Relaxed crystal structures

CuMg14AlO16 (Pmmm), relaxed in r2SCAN:
{"group": "Pmmm", "cell": {"a": 4.176, "b": 8.404, "c": 8.468}, "sites": [["Cu", "1a", 0, 0, 0], ["Mg", "1e", 0, 0.5, 0], ["Mg", "1g", 0, 0.5, 0.5], ["Mg", "2o", 0.5, 0.2472, 0], ["Mg", "2p", 0.5, 0.2499, 0.5], ["Mg", "2s", 0.5, 0, 0.2447], ["Mg", "2t", 0.5, 0.5, 0.248], ["Mg", "4u", 0, 0.2477, 0.2453], ["Al", "1c", 0, 0, 0.5], ["O", "1b", 0.5, 0, 0], ["O", "1d", 0.5, 0, 0.5], ["O", "1f", 0.5, 0.5, 0], ["O", "1h", 0.5, 0.5, 0.5], ["O", "2m", 0, 0.262, 0], ["O", "2n", 0, 0.237, 0.5], ["O", "2q", 0, 0, 0.2844], ["O", "2r", 0, 0.5, 0.2558], ["O", "4v", 0.5, 0.2486, 0.2507]]}

MgAl2SiP4 (I-42m), relaxed in r2SCAN:
{"group": "I-42m", "cell": {"a": 5.579, "c": 10.644}, "sites": [["Mg", "2a", 0, 0, 0], ["Si", "2b", 0, 0, 0.5], ["Al", "4d", 0, 0.5, 0.25], ["P", "8i", 0.2705, 0.2705, 0.126]]}

MgAl2SiP4 (Pmn21), relaxed in r2SCAN:
{"group": "Pmn2_1", "cell": {"a": 7.866, "b": 6.643, "c": 6.355}, "sites": [["Al", "4b", 0.2526, 0.3313, 0], ["Mg", "2a", 0, 0.8407, -0.0036], ["Si", "2a", 0, 0.1779, 0.4995], ["P", "2a", 0, 0.8526, 0.3962], ["P", "2a", 0, 0.1964, 0.8547], ["P", "4b", 0.2314, 0.3341, 0.374]]}

MgAl6SiP8 (Pm), relaxed in r2SCAN:
{"group": "Pm", "cell": {"a": 6.34, "b": 7.813, "c": 6.675, "beta": 89.99}, "sites": [["Mg", "1a", 0, 0, 0.836], ["Si", "1b", -0.0066, 0.5, 0.8195], ["Al", "2c", 0.0015, 0.2546, 0.327], ["Al", "1a", 0.5048, 0, 0.1603], ["Al", "1b", 0.4939, 0.5, 0.1563], ["Al", "2c", 0.4989, 0.2515, 0.6585], ["P", "1a", 0.3963, 0, 0.8237], ["P", "1b", 0.3565, 0.5, 0.8229], ["P", "2c", 0.3757, 0.2512, 0.3233], ["P", "1a", 0.8727, 0, 0.1916], ["P", "1b", 0.8751, 0.5, 0.142], ["P", "2c", 0.8747, 0.269, 0.66]]}

MgAl6GeP8 (Pm), relaxed in r2SCAN:
{"group": "Pm", "cell": {"a": 6.374, "b": 7.826, "c": 6.71, "beta": 89.98}, "sites": [["Mg", "1a", 0, 0, 0.835], ["Ge", "1b", -0.0067, 0.5, 0.8181], ["Al", "2c", 0, 0.2527, 0.3248], ["Al", "1a", 0.5028, 0, 0.1582], ["Al", "1b", 0.4928, 0.5, 0.1572], ["Al", "2c", 0.4974, 0.2497, 0.6555], ["P", "1a", 0.3938, 0, 0.8229], ["P", "1b", 0.3658, 0.5, 0.8217], ["P", "2c", 0.3728, 0.2506, 0.3216], ["P", "1a", 0.8697, 0, 0.1874], ["P", "1b", 0.8718, 0.5, 0.1489], ["P", "2c", 0.8709, 0.2623, 0.654]]}

ZnAl6SiP8 (P3m1), relaxed in r2SCAN:
{"group": "P3m1", "cell": {"a": 7.69, "c": 6.318}, "sites": [["Zn", "1c", "2/3", "1/3", 0], ["Si", "1b", "1/3", "2/3", 0.4913], ["Al", "3d", 0.1644, 0.8356, -0.0149], ["Al", "3d", 0.8293, 0.1707, 0.5044], ["P", "1c", "2/3", "1/3", 0.3712], ["P", "1b", "1/3", "2/3", 0.8538], ["P", "3d", 0.1712, 0.8288, 0.3689], ["P", "3d", 0.8321, 0.1679, 0.8744]]}

MgAl6GeP8 (Pmn21), relaxed in r2SCAN:
{"group": "Pmn2_1", "cell": {"a": 7.81, "b": 13.421, "c": 6.385}, "sites": [["Mg", "2a", 0, 0.9187, -0.003], ["Ge", "2a", 0, 0.088, 0.4981], ["Al", "4b", 0.2479, 0.1683, -0.0033], ["Al", "2a", 0, 0.4175, -0.0033], ["Al", "2a", 0, 0.5839, 0.4973], ["Al", "4b", 0.2544, 0.665, -0.0026], ["P", "2a", 0, 0.9199, 0.3915], ["P", "2a", 0, 0.0927, 0.8627], ["P", "4b", 0.2392, 0.1698, 0.3685], ["P", "2a", 0, 0.4193, 0.371], ["P", "2a", 0, 0.5858, 0.8715], ["P", "4b", 0.2486, 0.6651, 0.3712]]}

AlSi10C12P (P3), relaxed in r2SCAN:
{"group": "P3", "cell": {"a": 5.34, "c": 10.072}, "sites": [["Si", "1a", 0, 0, 0], ["Al", "1b", "1/3", "2/3", -0.0013], ["P", "1c", "2/3", "1/3", -0.0033], ["C", "1a", 0, 0, 0.1869], ["C", "1b", "1/3", "2/3", 0.1937], ["C", "1c", "2/3", "1/3", 0.1801], ["Si", "3d", 0.6646, -0.0039, 0.2489], ["C", "3d", 0.6679, 0.0024, 0.4373], ["Si", "1a", 0, 0, 0.4988], ["Si", "1b", "1/3", "2/3", 0.4991], ["Si", "1c", "2/3", "1/3", 0.4987], ["C", "1a", 0, 0, 0.6864], ["C", "1b", "1/3", "2/3", 0.6895], ["C", "1c", "2/3", "1/3", 0.6843], ["Si", "3d", 0.3356, 0.0054, 0.7491], ["C", "3d", 0.3435, 0.0287, 0.9366]]}

Al4Si13C15PN3 (P3), relaxed in r2SCAN:
{"group": "P3", "cell": {"a": 5.341, "c": 15.13}, "sites": [["Si", "1a", 0, 0, 0], ["Al", "1b", "1/3", "2/3", -0.0013], ["P", "1c", "2/3", "1/3", -0.0021], ["C", "1a", 0, 0, 0.1255], ["C", "1b", "1/3", "2/3", 0.1299], ["C", "1c", "2/3", "1/3", 0.121], ["Si", "3d", 0.6645, -0.004, 0.1653], ["N", "3d", 0.6687, 0.0038, 0.2827], ["Al", "3d", 0.3329, -0.0011, 0.3305], ["C", "3d", 0.3333, -0.0001, 0.4602], ["Si", "3d", 0.6664, -0.0005, 0.5001], ["C", "3d", 0.6663, -0.0006, 0.6262], ["Si", "1a", 0, 0, 0.6664], ["Si", "1b", "1/3", "2/3", 0.6673], ["Si", "1c", "2/3", "1/3", 0.6656], ["C", "1a", 0, 0, 0.7922], ["C", "1b", "1/3", "2/3", 0.7949], ["C", "1c", "2/3", "1/3", 0.7903], ["Si", "3d", 0.3357, 0.0056, 0.833], ["C", "3d", 0.3436, 0.0291, 0.9587]]}

Al5Si18C20PN4 (P1), relaxed in HSEsol:
{"group": "P1", "cell": {"a": 5.313, "b": 6.133, "c": 15.055, "alpha": 90, "beta": 90.03, "gamma": 90}, "sites": [["Al", "1a", 0, 0, -0.001], ["P", "1a", 0.4968, 0.2503, -0.0023], ["Si", "1a", 0.0051, 0.4993, -0.0007], ["Si", "1a", 0.4921, 0.7502, -0.0013], ["C", "1a", -0.0019, -0.0003, 0.1303], ["C", "1a", 0.4988, 0.25, 0.12], ["C", "1a", -0.0016, 0.4999, 0.125], ["C", "1a", 0.4991, 0.7501, 0.1245], ["Si", "1a", 0.3289, -0.0016, 0.1647], ["Si", "1a", 0.3312, 0.5016, 0.164], ["Si", "1a", 0.8351, 0.2485, 0.165], ["Si", "1a", 0.8328, 0.7513, 0.1657], ["N", "1a", 0.336, 0.0014, 0.282], ["N", "1a", 0.333, 0.4986, 0.2811], ["N", "1a", 0.8288, 0.2518, 0.2823], ["N", "1a", 0.8313, 0.7482, 0.2832], ["Al", "1a", 0.6669, -0.0001, 0.3306], ["Al", "1a", 0.6649, 0.5001, 0.3309], ["Al", "1a", 0.1647, 0.2498, 0.3297], ["Al", "1a", 0.1661, 0.7502, 0.3297], ["C", "1a", 0.666, 0, 0.4603], ["C", "1a", 0.6656, 0.5, 0.4605], ["C", "1a", 0.1659, 0.25, 0.4597], ["C", "1a", 0.1661, 0.75, 0.4596], ["Si", "1a", 0.3325, -0.0001, 0.4998], ["Si", "1a", 0.3323, 0.5002, 0.4998], ["Si", "1a", 0.8328, 0.2498, 0.5], ["Si", "1a", 0.8329, 0.7501, 0.5], ["C", "1a", 0.3324, -0.0002, 0.626], ["C", "1a", 0.3324, 0.5003, 0.6256], ["C", "1a", 0.8332, 0.2497, 0.6257], ["C", "1a", 0.8333, 0.7502, 0.6261], ["Si", "1a", -0.0006, 0.0002, 0.6669], ["Si", "1a", -0.0008, 0.4997, 0.6661], ["Si", "1a", 0.4996, 0.2503, 0.6653], ["Si", "1a", 0.4999, 0.7499, 0.6662], ["C", "1a", -0.0006, 0.0005, 0.7935], ["C", "1a", -0.0009, 0.4992, 0.7918], ["C", "1a", 0.4998, 0.2508, 0.7905], ["C", "1a", 0.5003, 0.7497, 0.7922], ["Si", "1a", 0.6631, 0.0021, 0.8323], ["Si", "1a", 0.6665, 0.4986, 0.8317], ["Si", "1a", 0.1694, 0.2514, 0.8327], ["Si", "1a", 0.1664, 0.7481, 0.8334], ["C", "1a", 0.6449, 0.0093, 0.958], ["C", "1a", 0.6667, 0.4911, 0.9599], ["C", "1a", 0.1846, 0.2604, 0.9584], ["C", "1a", 0.1682, 0.7388, 0.9568]]}

Al5Si18C20PN4 (Pm), relaxed in HSEsol:
{"group": "Pm", "cell": {"a": 5.307, "b": 6.143, "c": 15.147, "beta": 96.66}, "sites": [["Al", "1a", -0.004, 0, -0.001], ["P", "1b", 0.005, 0.5, -0.0029], ["Si", "2c", 0.5, 0.2503, -0.0014], ["C", "1a", 0.0452, 0, 0.1307], ["C", "1b", 0.0415, 0.5, 0.1198], ["C", "2c", 0.5428, 0.2499, 0.1247], ["Si", "1a", 0.3885, 0, 0.1655], ["Si", "1b", 0.3912, 0.5, 0.164], ["Si", "2c", 0.8895, 0.2476, 0.1646], ["N", "1a", 0.4327, 0, 0.2829], ["N", "1b", 0.4251, 0.5, 0.2811], ["N", "2c", 0.928, 0.2539, 0.282], ["Al", "1a", 0.1102, 0, 0.3274], ["Al", "1b", 0.1104, 0.5, 0.3301], ["Al", "2c", 0.6105, 0.2509, 0.3292], ["C", "1a", 0.1524, 0, 0.4582], ["C", "1b", 0.1538, 0.5, 0.4597], ["C", "2c", 0.6531, 0.2503, 0.4592], ["Si", "1a", 0.4992, 0, 0.4989], ["Si", "1b", 0.5006, 0.5, 0.4994], ["Si", "2c", 1, 0.2496, 0.499], ["C", "1a", 0.5412, 0, 0.6257], ["C", "1b", 0.543, 0.5, 0.6255], ["C", "2c", 0.042, 0.2499, 0.6255], ["Si", "1a", 0.2205, 0, 0.666], ["Si", "1b", 0.2228, 0.5, 0.6652], ["Si", "2c", 0.7218, 0.2497, 0.6657], ["C", "1a", 0.2606, 0, 0.7927], ["C", "1b", 0.2659, 0.5, 0.7912], ["C", "2c", 0.7635, 0.2495, 0.7922], ["Si", "1a", 0.6072, 0, 0.8327], ["Si", "1b", 0.613, 0.5, 0.8313], ["Si", "2c", 0.1103, 0.2527, 0.832], ["C", "1a", 0.632, 0, 0.9564], ["C", "1b", 0.6693, 0.5, 0.9597], ["C", "2c", 0.1545, 0.2684, 0.958]]}

Al5Si18C20PN4 (Pm), relaxed in r2SCAN:
{"group": "Pm", "cell": {"a": 5.333, "b": 6.17, "c": 15.134, "beta": 90.04}, "sites": [["Al", "1a", 0.005, 0, -0.001], ["P", "1b", -0.0061, 0.5, -0.0032], ["Si", "2c", 0.5002, 0.2499, -0.0015], ["C", "1a", 0, 0, 0.13], ["C", "1b", -0.0015, 0.5, 0.1201], ["C", "2c", 0.4995, 0.2496, 0.1245], ["Si", "1a", 0.3309, 0, 0.1653], ["Si", "1b", 0.3351, 0.5, 0.1634], ["Si", "2c", 0.8328, 0.2467, 0.1645], ["N", "1a", 0.3362, 0, 0.2829], ["N", "1b", 0.3304, 0.5, 0.2806], ["N", "2c", 0.8328, 0.2531, 0.2819], ["Al", "1a", 0.6686, 0, 0.3295], ["Al", "1b", 0.6649, 0.5, 0.3296], ["Al", "2c", 0.1667, 0.2498, 0.3294], ["C", "1a", 0.6679, 0, 0.4588], ["C", "1b", 0.6664, 0.5, 0.459], ["C", "2c", 0.1672, 0.2502, 0.4588], ["Si", "1a", 0.0011, 0, 0.4989], ["Si", "1b", 0.0005, 0.5, 0.4989], ["Si", "2c", 0.5007, 0.2497, 0.4989], ["C", "1a", 0.0016, 0, 0.6251], ["C", "1b", 0.0008, 0.5, 0.6254], ["C", "2c", 0.5011, 0.2494, 0.6253], ["Si", "1a", 0.6691, 0, 0.6655], ["Si", "1b", 0.6664, 0.5, 0.6649], ["Si", "2c", 0.1677, 0.2497, 0.6653], ["C", "1a", 0.6707, 0, 0.7918], ["C", "1b", 0.6651, 0.5, 0.7904], ["C", "2c", 0.1677, 0.2495, 0.7914], ["Si", "1a", 0.3377, 0, 0.8323], ["Si", "1b", 0.3314, 0.5, 0.8309], ["Si", "2c", 0.8342, 0.2526, 0.8315], ["C", "1a", 0.3539, 0, 0.9557], ["C", "1b", 0.3183, 0.5, 0.959], ["C", "2c", 0.8319, 0.2676, 0.9573]]}
